Relaxed structures: I4/mcm Zr2Ni(110) on F-43m CdSe(100)

5 cells of Zr2Ni(110) on 6 of CdSe(100), with [1-13] along [01-1]; the film is strained by −1.4% and −4.9% in the plane and +4.1% along its normal. The learned potential PET-MAD placed the film on the substrate, for up to three pairs of terminations. DFT then relaxed up to 6 Å on each side of the interface, with the rest of the substrate held and the rest of the film rigid, and the same atoms of each slab alone.

The interface (48 Cd, 30 Ni, 48 Se and 60 Zr atoms), relaxed in r2SCAN+rVV10:
186
Lattice="0 8.6421 0 -12.9632 -4.3211 0 0 0 50.4" pbc="T T F"
Cd -8.65 -0.007 7.245
Cd -4.329 4.314 7.245
Cd -0.008 8.635 7.245
Se -11.094 -0.001 7.363
Se -6.206 -0.003 7.362
Se -2.452 -0.001 7.363
Se -10.527 4.318 7.362
Se -6.773 4.32 7.363
Se -1.884 4.318 7.362
Cd -10.807 -2.163 8.919
Cd -6.486 -2.162 8.922
Cd -10.807 2.159 8.922
Cd -6.486 2.158 8.919
Cd -2.165 2.159 8.922
Cd -2.165 6.479 8.919
Se -8.648 -2.147 10.47
Se -8.646 2.148 10.47
Se -0.004 2.148 10.47
Se -4.327 2.174 10.47
Se -4.325 6.469 10.47
Se -0.006 6.495 10.47
Cd -8.642 0 11.987
Cd -4.321 0 11.987
Cd 0 0 11.987
Cd -8.642 4.321 11.987
Cd -4.321 4.321 11.987
Cd 0 4.321 11.987
Se -10.803 0 13.514
Se -6.482 0 13.514
Se -2.16 0 13.514
Se -10.803 4.321 13.514
Se -6.482 4.321 13.514
Se -2.16 4.321 13.514
Cd -10.803 -2.16 15.042
Cd -6.482 -2.16 15.042
Cd -10.803 2.16 15.042
Cd -6.482 2.16 15.042
Cd -2.16 2.16 15.042
Cd -2.16 6.482 15.042
Se -8.642 -2.16 16.57
Se -8.642 2.161 16.57
Se -4.321 2.16 16.57
Se 0 2.16 16.57
Se -4.321 6.482 16.57
Se 0 6.482 16.57
Cd -8.642 0 18.098
Cd -4.321 0 18.098
Cd 0 0 18.098
Cd -8.642 4.321 18.098
Cd -4.321 4.321 18.098
Cd 0 4.321 18.098
Se -10.803 0 19.625
Se -6.482 0 19.625
Se -2.16 0 19.625
Se -10.803 4.321 19.625
Se -6.482 4.321 19.625
Se -2.16 4.321 19.625
Cd -10.803 -2.16 21.153
Cd -6.482 -2.161 21.153
Cd -10.803 2.16 21.153
Cd -6.482 2.16 21.153
Cd -2.16 2.16 21.153
Cd -2.16 6.482 21.153
Se -8.642 -2.16 22.681
Se -8.642 2.161 22.681
Se -4.321 2.16 22.681
Se 0 2.16 22.681
Se -4.321 6.482 22.681
Se 0 6.482 22.681
Cd -8.642 0 24.208
Cd -4.321 0 24.208
Cd 0 0 24.208
Cd -8.642 4.321 24.208
Cd -4.321 4.321 24.208
Cd 0 4.321 24.208
Se -2.157 -0.175 25.708
Se -6.508 4.307 25.735
Se -2.16 4.483 25.719
Se -10.744 0.026 25.791
Se -6.519 -0.018 25.754
Se -10.795 4.313 25.751
Cd -2.192 2.146 26.81
Cd -7.291 -2.216 27.228
Cd -10.077 -2.124 27.242
Cd -7.085 2.146 27.277
Cd -9.878 2.151 27.255
Cd -2.225 6.487 27.535
Se -12.827 -2.169 28.292
Se -12.526 2.149 28.312
Se -4.439 2.305 28.318
Se -4.814 6.664 28.366
Cd -10.934 4.345 29.071
Cd -3.32 0.072 29.274
Cd -1.157 4.364 29.274
Se -6.757 4.276 29.57
Se -8.986 -0.039 29.68
Zr -8.71 2.699 30.44
Zr -8.721 -2.749 30.461
Zr -11.359 -1.398 30.589
Zr -6.218 -1.387 30.593
Zr -11.264 1.442 30.597
Zr -6.012 1.586 30.636
Zr -0.885 1.45 30.74
Zr -3.44 5.876 30.69
Zr -0.959 7.242 30.652
Zr -3.473 2.915 30.797
Zr -11.264 4.342 31.996
Zr -6.105 4.358 32.138
Zr -3.562 0.045 32.181
Zr -0.857 4.356 32.171
Zr -8.689 0.034 32.34
Ni -8.723 4.33 32.825
Ni -10.017 -2.164 32.911
Ni -6.138 0.028 32.923
Ni -7.401 2.212 32.898
Ni -4.845 6.506 32.932
Ni -11.283 0.025 32.957
Ni -0.918 0.029 32.998
Ni -12.57 2.214 32.964
Ni -3.517 4.368 32.992
Ni -2.209 2.2 33.065
Zr -7.446 -2.175 33.809
Zr -12.544 -2.15 33.84
Zr -10 2.211 33.813
Zr -2.224 6.516 33.827
Zr -4.841 2.178 33.86
Zr -4.8 -0.688 35.347
Zr -10.012 5.036 35.348
Zr -9.97 -0.689 35.365
Zr -12.608 0.732 35.363
Zr -7.429 0.736 35.354
Zr -2.243 0.717 35.369
Zr -12.55 3.647 35.351
Zr -7.387 3.648 35.351
Zr -2.198 3.653 35.359
Zr -4.852 5.048 35.359
Zr -12.593 -2.141 36.89
Zr -7.408 -2.141 36.89
Zr -10 2.18 36.89
Zr -4.815 2.18 36.89
Zr -2.223 6.501 36.89
Ni -10 -2.142 37.745
Ni -11.297 0.02 37.747
Ni -6.112 0.02 37.747
Ni -0.927 0.02 37.747
Ni -12.592 2.179 37.745
Ni -7.407 2.179 37.745
Ni -2.222 2.179 37.745
Ni -8.705 4.341 37.747
Ni -3.519 4.341 37.747
Ni -4.814 6.5 37.745
Zr -8.706 0.02 38.61
Zr -3.52 0.02 38.61
Zr -11.298 4.341 38.61
Zr -6.113 4.341 38.61
Zr -0.928 4.341 38.61
Zr -8.686 -2.842 40.168
Zr -11.319 -1.438 40.162
Zr -6.134 -1.438 40.162
Zr -11.279 1.48 40.168
Zr -6.093 1.479 40.168
Zr -0.908 1.48 40.168
Zr -8.726 2.883 40.162
Zr -3.541 2.884 40.162
Zr -3.501 5.801 40.168
Zr -0.948 7.205 40.162
Zr -8.71 0.02 41.587
Zr -3.524 0.02 41.587
Zr -11.302 4.341 41.587
Zr -6.117 4.341 41.587
Zr -0.932 4.341 41.587
Ni -10.002 -2.138 42.509
Ni -11.301 0.023 42.492
Ni -6.116 0.023 42.492
Ni -0.931 0.023 42.492
Ni -12.595 2.183 42.509
Ni -7.41 2.183 42.509
Ni -2.224 2.183 42.509
Ni -8.709 4.345 42.492
Ni -3.523 4.345 42.492
Ni -4.817 6.504 42.509
Zr -12.592 -2.135 43.204
Zr -7.407 -2.135 43.204
Zr -10 2.186 43.204
Zr -4.814 2.186 43.204
Zr -2.222 6.507 43.204

The strained slab of I4/mcm Zr2Ni(110) alone (30 Ni and 60 Zr atoms), relaxed in r2SCAN+rVV10:
90
Lattice="0 8.6421 0 -12.9632 -4.3211 0 0 0 25.6" pbc="T T F"
Zr -11.347 -1.539 6.573
Zr -6.162 -1.539 6.573
Zr -11.165 1.422 6.575
Zr -5.979 1.421 6.575
Zr -0.794 1.421 6.575
Zr -8.754 2.782 6.573
Zr -3.569 2.782 6.573
Zr -8.572 5.743 6.575
Zr -3.387 5.743 6.575
Zr -0.976 7.103 6.573
Zr -8.663 -0.058 7.818
Zr -3.478 -0.058 7.818
Zr -11.255 4.263 7.818
Zr -6.07 4.263 7.818
Zr -0.885 4.263 7.818
Ni -9.958 -2.219 8.805
Ni -11.254 -0.059 8.823
Ni -6.069 -0.059 8.823
Ni -0.884 -0.059 8.823
Ni -12.551 2.102 8.805
Ni -7.366 2.102 8.805
Ni -2.18 2.102 8.805
Ni -8.662 4.262 8.823
Ni -3.477 4.262 8.823
Ni -4.773 6.423 8.805
Zr -12.551 -2.219 9.643
Zr -7.365 -2.219 9.643
Zr -9.958 2.102 9.643
Zr -4.773 2.102 9.643
Zr -2.18 6.423 9.643
Zr -9.937 -0.769 11.167
Zr -4.752 -0.768 11.167
Zr -12.569 0.651 11.167
Zr -7.384 0.651 11.167
Zr -2.199 0.651 11.167
Zr -12.53 3.552 11.167
Zr -7.345 3.553 11.167
Zr -2.159 3.553 11.167
Zr -9.976 4.972 11.167
Zr -4.791 4.972 11.167
Zr -12.548 -2.219 12.695
Zr -7.363 -2.219 12.695
Zr -9.956 2.102 12.695
Zr -4.77 2.102 12.695
Zr -2.178 6.423 12.695
Ni -9.955 -2.22 13.55
Ni -12.548 2.101 13.55
Ni -7.362 2.101 13.55
Ni -2.177 2.101 13.55
Ni -4.77 6.422 13.55
Ni -11.252 -0.057 13.552
Ni -6.067 -0.057 13.552
Ni -0.882 -0.057 13.552
Ni -8.66 4.264 13.552
Ni -3.474 4.264 13.552
Zr -8.661 -0.058 14.415
Zr -3.475 -0.058 14.415
Zr -11.253 4.263 14.415
Zr -6.068 4.263 14.415
Zr -0.883 4.263 14.415
Zr -11.274 -1.515 15.967
Zr -6.089 -1.515 15.967
Zr -11.234 1.402 15.973
Zr -6.048 1.402 15.973
Zr -0.863 1.402 15.973
Zr -8.681 2.806 15.967
Zr -3.496 2.806 15.967
Zr -8.641 5.723 15.973
Zr -3.456 5.723 15.973
Zr -0.904 7.127 15.967
Zr -8.665 -0.058 17.392
Zr -3.48 -0.058 17.392
Zr -11.257 4.263 17.392
Zr -6.072 4.263 17.392
Zr -0.887 4.263 17.392
Ni -9.957 -2.216 18.314
Ni -11.256 -0.054 18.297
Ni -6.071 -0.054 18.297
Ni -0.886 -0.054 18.297
Ni -12.55 2.105 18.314
Ni -7.365 2.105 18.314
Ni -2.179 2.105 18.314
Ni -8.664 4.267 18.297
Ni -3.478 4.267 18.297
Ni -4.772 6.426 18.314
Zr -12.547 -2.213 19.009
Zr -7.362 -2.213 19.009
Zr -9.955 2.108 19.009
Zr -4.77 2.108 19.009
Zr -2.177 6.429 19.009

The interface (48 Cd, 30 Ni, 48 Se and 60 Zr atoms), relaxed in r2SCAN+rVV10:
186
Lattice="0 8.6421 0 -12.9632 -4.3211 0 0 0 50.4" pbc="T T F"
Se -10.82 -0.007 6.58
Se -2.178 -0.007 6.58
Se -6.499 4.314 6.58
Cd -10.807 -1.645 8.464
Cd -10.8 1.644 8.454
Cd -2.158 1.644 8.454
Cd -6.486 2.676 8.464
Cd -6.479 5.965 8.454
Cd -2.165 6.997 8.464
Se -8.643 -2.159 9.91
Se -8.65 2.163 9.917
Se -4.322 2.162 9.91
Se -0.007 2.163 9.917
Se -4.329 6.485 9.917
Se -0.001 6.483 9.91
Cd -8.619 0 11.457
Cd -4.342 0.005 11.46
Cd -12.94 4.322 11.457
Cd -8.663 4.327 11.46
Cd -4.298 4.322 11.457
Cd -0.021 4.327 11.46
Se -10.803 0 12.978
Se -6.482 0 12.978
Se -2.16 0 12.978
Se -10.803 4.321 12.978
Se -6.482 4.321 12.978
Se -2.16 4.321 12.978
Cd -10.803 -2.16 14.506
Cd -6.482 -2.16 14.506
Cd -10.803 2.16 14.506
Cd -6.482 2.16 14.506
Cd -2.16 2.16 14.506
Cd -2.16 6.482 14.506
Se -8.642 -2.16 16.034
Se -8.642 2.161 16.034
Se -4.321 2.16 16.034
Se 0 2.16 16.034
Se -4.321 6.482 16.034
Se 0 6.482 16.034
Cd -8.642 0 17.562
Cd -4.321 0 17.562
Cd 0 0 17.562
Cd -8.642 4.321 17.562
Cd -4.321 4.321 17.562
Cd 0 4.321 17.562
Se -10.803 0 19.089
Se -6.482 0 19.089
Se -2.16 0 19.089
Se -10.803 4.321 19.089
Se -6.482 4.321 19.089
Se -2.16 4.321 19.089
Cd -10.803 -2.16 20.617
Cd -6.482 -2.161 20.617
Cd -10.803 2.16 20.617
Cd -6.482 2.16 20.617
Cd -2.16 2.16 20.617
Cd -2.16 6.482 20.617
Se -8.642 -2.16 22.145
Se -8.642 2.161 22.145
Se -4.321 2.16 22.145
Se 0 2.16 22.145
Se -4.321 6.482 22.145
Se 0 6.482 22.145
Cd -8.642 0 23.673
Cd -4.321 0 23.673
Cd 0 0 23.673
Cd -8.642 4.321 23.673
Cd -4.321 4.321 23.673
Cd 0 4.321 23.673
Se -10.803 0 25.2
Se -6.482 0 25.2
Se -2.16 0 25.2
Se -10.803 4.321 25.2
Se -6.482 4.321 25.2
Se -2.16 4.321 25.2
Cd -6.548 -2.124 26.623
Cd -1.952 6.455 26.627
Cd -10.648 -2.202 26.749
Cd -10.995 2.208 26.732
Cd -6.585 2.148 26.805
Cd -2.108 2.174 26.816
Se -4.26 6.411 27.873
Se -8.425 -2.601 28.324
Se -12.775 -2.023 28.298
Se -8.894 1.93 28.26
Se -4.358 2.08 28.364
Se -0.154 6.969 28.41
Cd -9.646 -0.726 29.744
Cd -7.209 3.629 29.75
Cd -12.157 0.622 29.766
Cd -1.593 0.587 29.794
Cd -4.179 -0.594 29.89
Cd -4.645 4.814 29.88
Se -7.052 0.469 30.368
Se -1.785 3.76 30.376
Se -10.519 4.487 30.513
Zr -7.092 -2.207 30.937
Zr -1.751 6.437 30.991
Zr -12.238 -2.19 31.125
Zr -9.552 2.072 31.089
Zr -4.44 2.114 31.147
Ni -9.623 -2.239 32.024
Ni -10.91 -0.05 31.984
Ni -4.437 6.43 32.03
Ni -5.647 -0.085 32.121
Ni -0.548 -0.068 32.144
Ni -12.216 2.102 32.088
Ni -7.032 2.123 32.073
Ni -1.853 2.095 32.086
Ni -8.358 4.287 32.051
Ni -3.231 4.301 32.116
Zr -8.312 -0.164 32.932
Zr -3.101 -0.097 32.925
Zr -5.811 4.326 32.908
Zr -0.564 4.346 32.943
Zr -10.949 4.243 33.114
Zr -10.946 -1.502 34.408
Zr -10.887 1.36 34.416
Zr -5.719 1.405 34.43
Zr -0.558 1.437 34.448
Zr -8.344 2.787 34.425
Zr -3.182 2.816 34.427
Zr -3.147 5.722 34.449
Zr -5.74 -1.505 34.458
Zr -8.358 5.694 34.456
Zr -0.533 7.149 34.476
Zr -8.336 -0.071 35.964
Zr -3.147 -0.056 35.984
Zr -10.93 4.263 36.028
Zr -5.759 4.267 35.974
Zr -0.557 4.278 35.967
Ni -9.636 -2.217 36.855
Ni -10.931 -0.058 36.852
Ni -5.746 -0.058 36.852
Ni -0.56 -0.058 36.852
Ni -12.228 2.105 36.855
Ni -7.043 2.105 36.855
Ni -1.858 2.105 36.855
Ni -8.338 4.263 36.852
Ni -3.153 4.263 36.852
Ni -4.45 6.426 36.855
Zr -12.229 -2.217 37.708
Zr -7.043 -2.217 37.708
Zr -9.636 2.103 37.708
Zr -4.451 2.103 37.708
Zr -1.858 6.425 37.708
Zr -9.627 -0.766 39.242
Zr -4.441 -0.766 39.242
Zr -12.239 0.652 39.24
Zr -7.054 0.652 39.24
Zr -1.868 0.652 39.24
Zr -12.219 3.555 39.242
Zr -7.034 3.555 39.242
Zr -1.849 3.555 39.242
Zr -9.646 4.973 39.24
Zr -4.461 4.973 39.24
Zr -12.231 -2.216 40.79
Zr -7.045 -2.216 40.79
Zr -9.638 2.105 40.79
Zr -4.453 2.105 40.79
Zr -1.86 6.426 40.79
Ni -9.637 -2.216 41.593
Ni -10.933 -0.054 41.595
Ni -5.747 -0.054 41.595
Ni -0.562 -0.054 41.595
Ni -12.23 2.105 41.593
Ni -7.045 2.105 41.593
Ni -1.859 2.105 41.593
Ni -8.34 4.267 41.595
Ni -3.155 4.267 41.595
Ni -4.452 6.426 41.593
Zr -8.343 -0.055 42.62
Zr -3.158 -0.055 42.62
Zr -10.935 4.266 42.62
Zr -5.75 4.266 42.62
Zr -0.565 4.266 42.62
Zr -11.011 -1.532 43.816
Zr -5.826 -1.532 43.816
Zr -10.861 1.429 43.82
Zr -5.676 1.429 43.82
Zr -0.491 1.429 43.82
Zr -8.418 2.789 43.816
Zr -3.233 2.789 43.816
Zr -8.269 5.75 43.82
Zr -3.083 5.75 43.82
Zr -0.641 7.11 43.816

The strained slab of I4/mcm Zr2Ni(110) alone (30 Ni and 60 Zr atoms), relaxed in r2SCAN+rVV10:
90
Lattice="0 8.6421 0 -12.9632 -4.3211 0 0 0 25.6" pbc="T T F"
Zr -12.23 -2.218 6.632
Zr -7.046 -2.219 6.632
Zr -9.638 2.102 6.631
Zr -4.453 2.102 6.633
Zr -1.86 6.424 6.633
Ni -9.64 -2.22 7.24
Ni -12.232 2.102 7.24
Ni -7.047 2.102 7.239
Ni -1.861 2.102 7.24
Ni -4.455 6.423 7.239
Ni -10.936 -0.058 7.268
Ni -5.752 -0.059 7.268
Ni -0.565 -0.057 7.268
Ni -8.344 4.262 7.268
Ni -3.158 4.263 7.268
Zr -8.345 -0.06 8.225
Zr -3.16 -0.06 8.225
Zr -10.938 4.261 8.225
Zr -5.752 4.261 8.225
Zr -0.567 4.261 8.225
Zr -10.954 -1.515 9.638
Zr -5.769 -1.515 9.638
Zr -10.92 1.395 9.636
Zr -5.735 1.395 9.636
Zr -0.549 1.395 9.636
Zr -8.362 2.806 9.638
Zr -3.176 2.806 9.638
Zr -8.327 5.716 9.636
Zr -3.142 5.716 9.636
Zr -0.584 7.127 9.638
Zr -8.344 -0.06 11.188
Zr -3.159 -0.06 11.188
Zr -10.937 4.261 11.188
Zr -5.751 4.261 11.188
Zr -0.566 4.261 11.188
Ni -9.641 -2.22 12.049
Ni -10.936 -0.062 12.046
Ni -5.751 -0.062 12.046
Ni -0.566 -0.062 12.046
Ni -12.234 2.101 12.049
Ni -7.049 2.101 12.049
Ni -1.863 2.101 12.049
Ni -8.344 4.259 12.046
Ni -3.159 4.259 12.046
Ni -4.456 6.422 12.049
Zr -12.234 -2.221 12.903
Zr -7.049 -2.221 12.903
Zr -9.642 2.1 12.903
Zr -4.456 2.1 12.903
Zr -1.864 6.421 12.903
Zr -9.632 -0.77 14.437
Zr -4.447 -0.77 14.437
Zr -12.244 0.648 14.434
Zr -7.059 0.648 14.434
Zr -1.874 0.648 14.434
Zr -12.225 3.551 14.437
Zr -7.039 3.551 14.437
Zr -1.854 3.551 14.437
Zr -9.652 4.969 14.434
Zr -4.466 4.969 14.434
Zr -12.236 -2.22 15.985
Zr -7.051 -2.22 15.985
Zr -9.643 2.101 15.985
Zr -4.458 2.101 15.985
Zr -1.866 6.422 15.985
Ni -9.643 -2.22 16.788
Ni -10.938 -0.058 16.789
Ni -5.753 -0.058 16.789
Ni -0.567 -0.058 16.789
Ni -12.235 2.101 16.788
Ni -7.05 2.101 16.788
Ni -1.865 2.101 16.788
Ni -8.345 4.263 16.789
Ni -3.16 4.263 16.789
Ni -4.457 6.422 16.788
Zr -8.348 -0.059 17.814
Zr -3.163 -0.059 17.814
Zr -10.941 4.262 17.814
Zr -5.755 4.262 17.814
Zr -0.57 4.262 17.814
Zr -11.017 -1.536 19.011
Zr -5.831 -1.536 19.011
Zr -10.867 1.425 19.014
Zr -5.681 1.425 19.014
Zr -0.496 1.425 19.014
Zr -8.424 2.785 19.011
Zr -3.239 2.785 19.011
Zr -8.274 5.746 19.014
Zr -3.089 5.746 19.014
Zr -0.646 7.106 19.011

The interface (48 Cd, 30 Ni, 48 Se and 60 Zr atoms), relaxed in r2SCAN+rVV10:
186
Lattice="0 8.6421 0 -12.9632 -4.3211 0 0 0 51.2" pbc="T T F"
Se -10.82 -0.007 6.784
Se -2.178 -0.007 6.784
Se -6.499 4.314 6.784
Cd -10.807 -1.645 8.668
Cd -10.8 1.644 8.657
Cd -2.158 1.644 8.657
Cd -6.486 2.676 8.668
Cd -6.479 5.965 8.657
Cd -2.165 6.997 8.668
Se -8.643 -2.159 10.114
Se -8.65 2.163 10.12
Se -4.322 2.162 10.114
Se -0.007 2.163 10.12
Se -4.329 6.485 10.12
Se -0.001 6.483 10.114
Cd -8.619 0 11.661
Cd -4.342 0.005 11.664
Cd -12.94 4.322 11.661
Cd -8.663 4.327 11.664
Cd -4.298 4.322 11.661
Cd -0.021 4.327 11.664
Se -10.803 0 13.182
Se -6.482 0 13.182
Se -2.16 0 13.182
Se -10.803 4.321 13.182
Se -6.482 4.321 13.182
Se -2.16 4.321 13.182
Cd -10.803 -2.16 14.71
Cd -6.482 -2.16 14.71
Cd -10.803 2.16 14.71
Cd -6.482 2.16 14.71
Cd -2.16 2.16 14.71
Cd -2.16 6.482 14.71
Se -8.642 -2.16 16.237
Se -8.642 2.161 16.237
Se -4.321 2.16 16.237
Se 0 2.16 16.237
Se -4.321 6.482 16.237
Se 0 6.482 16.237
Cd -8.642 0 17.765
Cd -4.321 0 17.765
Cd 0 0 17.765
Cd -8.642 4.321 17.765
Cd -4.321 4.321 17.765
Cd 0 4.321 17.765
Se -10.803 0 19.293
Se -6.482 0 19.293
Se -2.16 0 19.293
Se -10.803 4.321 19.293
Se -6.482 4.321 19.293
Se -2.16 4.321 19.293
Cd -10.803 -2.16 20.82
Cd -6.482 -2.161 20.82
Cd -10.803 2.16 20.82
Cd -6.482 2.16 20.82
Cd -2.16 2.16 20.82
Cd -2.16 6.482 20.82
Se -8.642 -2.16 22.348
Se -8.642 2.161 22.348
Se -4.321 2.16 22.348
Se 0 2.16 22.348
Se -4.321 6.482 22.348
Se 0 6.482 22.348
Cd -8.642 0 23.876
Cd -4.321 0 23.876
Cd 0 0 23.876
Cd -8.642 4.321 23.876
Cd -4.321 4.321 23.876
Cd 0 4.321 23.876
Se -10.803 0 25.404
Se -6.482 0 25.404
Se -2.16 0 25.404
Se -10.803 4.321 25.404
Se -6.482 4.321 25.404
Se -2.16 4.321 25.404
Cd -10.652 -2.194 26.833
Cd -10.983 2.178 26.809
Cd -6.216 2.117 26.918
Cd -2.354 2.196 26.999
Cd -2.343 6.435 26.983
Cd -6.277 6.525 27.037
Se -8.67 1.948 27.966
Se -12.873 -1.765 28.068
Se -8.587 -2.112 28.41
Se -0.073 6.552 28.385
Se -4.392 2.173 28.819
Se -4.234 6.474 28.898
Cd -0.471 0.347 29.238
Cd -8.078 4.068 29.25
Cd -12.227 0.202 29.941
Cd -9.417 0.272 29.862
Se -6.839 -0.182 30.429
Cd -3.073 0.199 30.447
Cd -5.446 4.463 30.478
Se -1.786 3.858 30.552
Se -10.753 4.593 30.944
Zr -8.164 -2.472 31.451
Zr -5.575 1.686 31.76
Zr -2.847 5.985 31.801
Zr -0.393 7.384 31.814
Zr -0.378 1.723 31.91
Zr -10.759 1.869 32.031
Zr -5.386 -1.468 32.088
Zr -10.758 -1.366 32.055
Zr -8.208 3.175 32.089
Zr -3.201 2.905 32.448
Zr -8.143 0.24 32.98
Zr -0.367 4.563 33.069
Zr -2.918 0.103 33.376
Zr -5.589 4.484 33.481
Zr -10.753 4.566 33.66
Ni -5.571 0.23 34.122
Ni -9.391 -1.878 34.188
Ni -0.361 0.243 34.186
Ni -10.732 0.255 34.155
Ni -6.879 2.331 34.218
Ni -12.043 2.364 34.245
Ni -8.141 4.63 34.173
Ni -1.633 2.385 34.303
Ni -2.958 4.549 34.302
Ni -4.231 6.661 34.307
Zr -6.866 -1.842 35.035
Zr -1.588 6.668 35.024
Zr -12.038 -1.863 35.103
Zr -9.402 2.34 35.113
Zr -4.337 2.283 35.225
Zr -9.441 -0.491 36.608
Zr -4.238 -0.515 36.627
Zr -12.048 0.928 36.626
Zr -1.668 0.895 36.598
Zr -6.881 3.826 36.604
Zr -1.69 3.822 36.632
Zr -4.329 5.218 36.644
Zr -9.48 5.253 36.647
Zr -6.88 0.905 36.651
Zr -12.001 3.843 36.658
Zr -12.038 -1.94 38.159
Zr -6.853 -1.94 38.159
Zr -9.445 2.381 38.159
Zr -4.26 2.381 38.159
Zr -1.667 6.702 38.159
Ni -9.445 -1.941 39.014
Ni -10.742 0.221 39.017
Ni -5.557 0.222 39.017
Ni -0.372 0.221 39.017
Ni -12.037 2.38 39.014
Ni -6.852 2.38 39.014
Ni -1.667 2.38 39.014
Ni -8.149 4.543 39.017
Ni -2.964 4.543 39.017
Ni -4.26 6.701 39.014
Zr -8.151 0.221 39.879
Zr -2.965 0.221 39.879
Zr -10.743 4.542 39.879
Zr -5.558 4.542 39.879
Zr -0.373 4.542 39.879
Zr -8.131 -2.64 41.437
Zr -10.764 -1.236 41.431
Zr -5.579 -1.236 41.431
Zr -10.724 1.681 41.437
Zr -5.538 1.681 41.437
Zr -0.353 1.681 41.437
Zr -8.171 3.085 41.431
Zr -2.986 3.085 41.431
Zr -2.946 6.002 41.437
Zr -0.394 7.406 41.431
Zr -8.155 0.221 42.856
Zr -2.969 0.221 42.856
Zr -10.747 4.542 42.856
Zr -5.562 4.542 42.856
Zr -0.377 4.542 42.856
Ni -9.447 -1.937 43.778
Ni -10.746 0.225 43.762
Ni -5.561 0.224 43.762
Ni -0.376 0.225 43.762
Ni -12.04 2.384 43.778
Ni -6.854 2.384 43.778
Ni -1.669 2.384 43.778
Ni -8.154 4.546 43.762
Ni -2.968 4.546 43.762
Ni -4.262 6.705 43.778
Zr -12.037 -1.934 44.473
Zr -6.852 -1.934 44.473
Zr -9.445 2.387 44.473
Zr -4.259 2.387 44.473
Zr -1.667 6.708 44.473
